Relaxed point defects in ZrSi (Cmcm)

Each is one defect in a periodic cell, named by the atoms that it adds and removes. Nearby atoms may have rearranged, and its site needn't be the most stable one. Unless it was free, the lattice is the bulk crystal's, which may come from another functional.

Tc in place of one Si atom (Si23TcZr24), relaxed in r2SCAN:
48
Lattice="0 -9.9453 0 5.6521 4.9726 -7.5214 5.6521 -4.9726 7.5214" pbc="T T T"
Zr 5.658 -3.514 -6.58
Tc 5.656 -0.861 -6.579
Zr 5.657 -6.409 -4.706
Si 3.766 -4.195 -4.697
Si 7.549 -4.195 -4.697
Zr 3.774 -1.419 -4.699
Zr 7.541 -1.419 -4.699
Si 5.658 0.762 -4.711
Si 3.773 -5.748 -2.823
Si 7.542 -5.748 -2.823
Zr 5.657 -3.534 -2.815
Si 5.658 -0.767 -2.794
Zr 3.78 1.443 -2.825
Zr 7.535 1.443 -2.826
Si 1.896 -9.167 -0.94
Si 5.657 -9.167 -0.934
Si 9.418 -9.168 -0.94
Zr 1.889 -6.392 -0.938
Zr 5.657 -6.406 -0.94
Zr 9.426 -6.392 -0.938
Si 3.771 -4.192 -0.937
Si 7.544 -4.192 -0.937
Zr 3.778 -1.441 -0.934
Zr 7.537 -1.441 -0.935
Zr 3.782 -8.506 0.942
Zr 7.532 -8.506 0.942
Si 3.782 -5.737 0.942
Si 7.533 -5.738 0.942
Zr 1.886 -3.515 0.942
Zr 5.658 -3.525 0.942
Zr 9.428 -3.516 0.942
Si 1.899 -0.772 0.942
Si 5.658 -0.775 0.942
Si 9.416 -0.772 0.942
Zr 3.778 -11.386 2.818
Zr 7.537 -11.386 2.819
Si 5.657 -9.167 2.818
Zr 5.657 -6.406 2.824
Si 3.771 -4.192 2.821
Si 7.544 -4.192 2.821
Si 5.658 -10.712 4.678
Zr 3.78 -8.502 4.709
Zr 7.535 -8.502 4.71
Si 3.773 -5.748 4.707
Si 7.542 -5.747 4.708
Zr 5.657 -3.534 4.699
Si 5.658 -9.183 6.595
Zr 5.657 -6.408 6.59
